Relaxed structures: Pnma YScO3(100) on Fd-3m La2Zr2O7(110)

2 cells of YScO3(100) on 1 of La2Zr2O7(110), with [010] along [1-10]; the film is strained by −0.5% and −3.3% in the plane and +1.5% along its normal. The learned potential PET-MAD placed the film on the substrate, for up to three pairs of terminations. DFT then relaxed up to 6 Å on each side of the interface, with the rest of the substrate held and the rest of the film rigid, and the same atoms of each slab alone.

The interface (20 La, 154 O, 28 Sc, 28 Y and 20 Zr atoms), relaxed in r2SCAN+rVV10:
250
Lattice="7.6252 0 0 0 10.7837 0 0 0 53.76" pbc="T T F"
O 1.7 8.136 7.065
O 5.925 8.134 7.071
La 3.809 9.623 7.293
Zr 0 9.255 7.391
O 1.493 0.008 7.618
O 6.132 0.007 7.617
O 3.814 0.68 8.938
O 3.813 5.228 9.148
La 1.927 6.744 9.071
La 5.697 6.744 9.065
O 3.81 8.34 9.104
Zr 1.81 1.202 9.234
Zr 5.815 1.199 9.233
O 0 2.134 9.159
O 0 5.549 9.217
O 0.003 8.571 9.224
O 2.254 2.711 10.61
O 5.368 2.712 10.606
O 1.597 10.747 10.756
O 6.027 10.748 10.758
Zr 3.811 4.118 10.917
La 7.624 4.053 10.911
La 3.812 9.314 11.146
Zr 0 9.361 11.137
O 2.242 5.39 11.42
O 5.381 5.387 11.426
O 1.597 8.108 11.398
O 6.028 8.105 11.394
O 3.813 0 12.956
La 1.906 1.348 12.956
La 5.719 1.348 12.956
O 0 2.696 12.956
O 3.813 3.158 12.956
O 0 5.854 12.956
Zr 1.906 6.74 12.956
Zr 5.719 6.74 12.956
O 3.813 7.626 12.956
O 0 10.322 12.956
O 2.233 5.392 14.535
O 5.392 5.392 14.535
O 1.579 8.088 14.535
O 6.046 8.088 14.535
La 0 4.044 14.862
Zr 3.813 4.044 14.862
Zr 0 9.436 14.862
La 3.813 9.436 14.862
O 1.579 0 15.189
O 6.046 0 15.189
O 2.233 2.696 15.189
O 5.392 2.696 15.189
O 3.813 0.462 16.768
Zr 1.906 1.348 16.768
Zr 5.719 1.348 16.768
O 0 2.234 16.768
O 3.813 4.93 16.768
O 0 5.392 16.768
La 1.906 6.74 16.768
La 5.719 6.74 16.768
O 3.813 8.088 16.768
O 0 8.55 16.768
O 1.579 0 18.348
O 6.046 0 18.348
O 2.233 2.696 18.348
O 5.392 2.696 18.348
La 0 4.044 18.675
Zr 3.813 4.044 18.675
Zr 0 9.436 18.675
La 3.813 9.436 18.675
O 2.233 5.392 19.002
O 5.392 5.392 19.002
O 1.579 8.088 19.002
O 6.046 8.088 19.002
O 3.813 0 20.581
La 1.906 1.348 20.581
La 5.719 1.348 20.581
O 0 2.696 20.581
O 3.813 3.158 20.581
O 0 5.854 20.581
Zr 1.906 6.74 20.581
Zr 5.719 6.74 20.581
O 3.813 7.626 20.581
O 0 10.322 20.581
O 6.05 8.316 21.846
O 1.57 8.157 22.08
O 2.246 5.41 22.174
O 5.372 5.492 22.259
La 3.793 9.163 22.409
Zr 0.029 9.384 22.442
Zr 3.813 4.121 22.54
O 1.707 0.073 22.554
La 0.026 4.164 22.567
O 2.235 2.727 22.767
O 5.471 2.772 22.869
O 6.053 0.013 22.974
Zr 1.864 1.274 24.126
Zr 5.852 1.398 24.316
O 7.16 8.322 24.257
O 0.11 2.253 24.393
O 3.748 4.849 24.493
O 3.722 7.962 24.512
O 7.577 5.367 24.604
O 3.833 0.992 24.783
La 5.528 6.403 24.866
La 1.966 6.254 25.049
O 1.497 10.182 24.959
Zr 7.496 9.296 25.898
O 6.625 0.392 26.024
La 3.517 9.717 26.1
O 1.09 7.992 26.839
O 5.967 8.145 26.792
O 1.85 5.48 27.48
O 5.135 5.512 27.472
O 1.778 0.002 27.625
O 4.822 -0.001 27.833
O 3.426 2.973 28.085
Y 7.263 6.435 28.073
Y 7.155 0.879 28.224
O 3.445 8.321 28.193
Sc 1.625 3.772 28.521
Sc 5.236 3.769 28.505
O 7.25 4.18 28.638
Sc 5.3 9.005 28.648
Sc 1.59 9.01 28.664
Y 3.485 6.273 28.829
O 7.251 9.654 28.872
Y 3.292 1 28.951
O 1.053 1.97 29.588
O 5.812 2.002 29.623
O 0.977 7.338 29.698
O 5.869 7.292 29.674
O 2.006 4.615 30.296
O 4.839 4.62 30.277
O 2.038 10.012 30.405
O 4.978 9.901 30.51
Y 7.245 3.487 30.95
O 3.43 1.649 31.122
O 3.433 6.999 31.055
Y 7.209 8.914 31.082
Sc 5.33 0.925 31.423
Sc 1.515 6.318 31.415
Sc 5.349 6.302 31.416
Sc 1.53 0.931 31.458
O 7.253 0.252 31.749
O 7.244 5.558 31.737
Y 3.427 3.723 31.846
Y 3.443 9.072 31.856
O 1.037 2.632 32.514
O 5.828 2.621 32.519
O 5.836 7.948 32.578
O 1.019 7.976 32.56
O 2.02 5.299 33.221
O 4.85 5.298 33.224
O 2.02 10.691 33.221
O 4.85 10.69 33.224
Y 7.233 0.998 33.931
Y 7.233 6.39 33.931
O 3.424 2.901 33.989
O 3.424 8.293 33.989
Sc 1.52 3.608 34.328
Sc 5.333 3.606 34.328
Sc 1.52 9 34.328
Sc 5.333 8.998 34.328
Y 3.434 0.825 34.72
O 7.24 4.31 34.666
Y 3.434 6.216 34.72
O 7.24 9.702 34.666
O 1.022 1.915 35.431
O 5.817 1.912 35.427
O 1.022 7.307 35.431
O 5.817 7.304 35.427
O 2.004 4.609 36.126
O 4.834 4.609 36.123
O 2.004 10.001 36.126
O 4.834 10 36.123
Y 7.246 3.518 36.834
Y 7.246 8.91 36.834
O 3.429 1.613 36.888
O 3.429 7.005 36.888
Sc 1.521 0.91 37.225
Sc 5.335 0.909 37.225
Sc 1.521 6.301 37.225
Sc 5.335 6.301 37.225
O 7.238 0.204 37.564
Y 3.42 3.694 37.621
O 7.238 5.596 37.564
Y 3.42 9.085 37.621
O 1.038 2.604 38.328
O 5.836 2.599 38.334
O 1.038 7.995 38.328
O 5.836 7.991 38.334
O 2.02 5.299 39.02
O 4.85 5.298 39.023
O 2.02 10.691 39.02
O 4.85 10.69 39.023
Y 7.233 0.998 39.73
Y 7.233 6.39 39.73
O 3.424 2.901 39.788
O 3.424 8.293 39.788
Sc 1.52 3.608 40.127
Sc 5.333 3.606 40.127
Sc 1.52 9 40.127
Sc 5.333 8.998 40.127
Y 3.434 0.825 40.519
O 7.24 4.31 40.465
Y 3.434 6.216 40.519
O 7.24 9.702 40.465
O 1.022 1.915 41.23
O 5.817 1.912 41.226
O 1.022 7.307 41.23
O 5.817 7.304 41.226
O 2.019 4.619 41.886
O 4.836 4.618 41.886
O 2.019 10.011 41.886
O 4.836 10.01 41.886
Y 7.239 3.507 42.604
Y 7.239 8.899 42.604
O 3.425 1.597 42.75
O 3.425 6.989 42.75
Sc 1.501 0.878 43.018
Sc 5.35 0.877 43.023
Sc 1.501 6.27 43.018
Sc 5.35 6.269 43.023
O 7.238 0.175 43.39
Y 3.425 3.737 43.426
O 7.238 5.567 43.39
Y 3.425 9.129 43.426
O 1.043 2.604 44.08
O 5.809 2.604 44.079
O 1.043 7.996 44.08
O 5.809 7.996 44.079
O 2.015 5.198 44.743
O 4.835 5.197 44.742
O 2.015 10.589 44.743
O 4.835 10.589 44.742
Y 7.24 0.845 45.652
O 3.426 3.116 45.705
Y 7.24 6.237 45.652
O 3.426 8.508 45.705
Sc 1.399 3.445 45.851
Sc 5.454 3.444 45.85
Sc 1.399 8.837 45.851
Sc 5.454 8.836 45.85
Y 3.425 0.991 46.076
Y 3.425 6.382 46.076
O 7.239 4.216 46.344
O 7.239 9.608 46.344
O 1.373 1.646 46.731
O 5.479 1.644 46.728
O 1.373 7.038 46.731
O 5.479 7.036 46.728

The strained slab of Pnma YScO3(100) alone (84 O, 28 Sc and 28 Y atoms), relaxed in r2SCAN+rVV10:
140
Lattice="7.6252 0 0 0 10.7837 0 0 0 33.6" pbc="T T F"
O 1.664 0.162 7.296
O 5.175 0.162 7.296
O 1.664 5.554 7.296
O 5.175 5.554 7.296
O 3.419 2.983 7.679
O 3.419 8.375 7.679
Y 7.232 0.82 7.937
Y 7.232 6.212 7.937
Sc 1.637 3.757 8.172
Sc 5.202 3.757 8.172
Sc 1.637 9.149 8.172
Sc 5.202 9.149 8.172
O 7.232 4.077 8.303
O 7.232 9.469 8.303
Y 3.419 0.966 8.377
Y 3.419 6.357 8.377
O 1.02 2.007 9.273
O 5.818 2.008 9.273
O 1.02 7.399 9.273
O 5.818 7.399 9.273
O 1.985 4.6 9.947
O 4.851 4.601 9.946
O 1.985 9.992 9.947
O 4.851 9.993 9.946
O 3.419 1.639 10.635
Y 7.232 3.472 10.591
O 3.419 7.031 10.635
Y 7.232 8.864 10.591
Sc 1.53 0.937 11.003
Sc 5.308 0.937 10.999
Sc 1.53 6.329 11.003
Sc 5.308 6.329 11
O 7.232 0.218 11.261
O 7.232 5.61 11.261
Y 3.418 3.699 11.428
Y 3.418 9.091 11.428
O 1.015 2.59 12.133
O 5.82 2.59 12.133
O 1.015 7.982 12.133
O 5.82 7.982 12.133
O 2.011 5.293 12.794
O 4.841 5.293 12.797
O 2.011 10.685 12.794
O 4.841 10.685 12.797
Y 7.224 0.993 13.504
Y 7.224 6.385 13.504
O 3.415 2.896 13.562
O 3.415 8.288 13.562
Sc 1.511 3.602 13.901
Sc 5.324 3.601 13.901
Sc 1.511 8.994 13.901
Sc 5.324 8.993 13.901
O 7.232 4.305 14.239
O 7.232 9.697 14.239
Y 3.425 0.819 14.293
Y 3.425 6.211 14.293
O 1.013 1.91 15.004
O 5.808 1.907 15
O 1.013 7.302 15.004
O 5.808 7.299 15
O 1.995 4.604 15.699
O 4.825 4.603 15.696
O 1.995 9.996 15.699
O 4.825 9.995 15.696
Y 7.237 3.513 16.407
Y 7.237 8.904 16.407
O 3.42 1.608 16.461
O 3.42 7 16.461
Sc 1.512 0.904 16.799
Sc 5.326 0.904 16.798
Sc 1.512 6.296 16.799
Sc 5.326 6.296 16.798
O 7.229 0.199 17.137
O 7.229 5.591 17.137
Y 3.411 3.688 17.194
Y 3.411 9.08 17.194
O 1.029 2.598 17.901
O 5.827 2.594 17.907
O 1.029 7.99 17.901
O 5.827 7.986 17.907
O 2.011 5.293 18.593
O 4.841 5.293 18.596
O 2.011 10.685 18.593
O 4.841 10.685 18.596
Y 7.224 0.993 19.303
Y 7.224 6.385 19.303
O 3.415 2.896 19.361
O 3.415 8.288 19.361
Sc 1.511 3.602 19.7
Sc 5.324 3.601 19.7
Sc 1.511 8.994 19.7
Sc 5.324 8.993 19.7
O 7.232 4.305 20.038
O 7.232 9.697 20.038
Y 3.425 0.819 20.092
Y 3.425 6.211 20.092
O 1.013 1.91 20.803
O 5.808 1.907 20.799
O 1.013 7.302 20.803
O 5.808 7.299 20.799
O 2.01 4.614 21.459
O 4.827 4.613 21.459
O 2.01 10.006 21.459
O 4.827 10.005 21.459
Y 7.23 3.502 22.177
Y 7.23 8.894 22.177
O 3.416 1.592 22.323
O 3.416 6.984 22.323
Sc 1.492 0.873 22.591
Sc 5.341 0.872 22.596
Sc 1.492 6.264 22.591
Sc 5.341 6.264 22.596
O 7.229 0.17 22.963
Y 3.416 3.732 22.999
O 7.229 5.562 22.963
Y 3.416 9.123 22.999
O 1.035 2.599 23.653
O 5.8 2.599 23.652
O 1.035 7.991 23.653
O 5.8 7.991 23.652
O 2.006 5.192 24.316
O 4.827 5.192 24.315
O 2.006 10.584 24.316
O 4.827 10.583 24.315
Y 7.231 0.84 25.225
Y 7.231 6.231 25.225
O 3.418 3.111 25.278
O 3.418 8.503 25.278
Sc 1.391 3.44 25.424
Sc 5.445 3.439 25.423
Sc 1.391 8.832 25.424
Sc 5.445 8.831 25.423
Y 3.417 0.985 25.649
Y 3.417 6.377 25.649
O 7.23 4.211 25.917
O 7.23 9.603 25.917
O 1.364 1.641 26.305
O 5.47 1.639 26.301
O 1.364 7.033 26.305
O 5.47 7.031 26.301
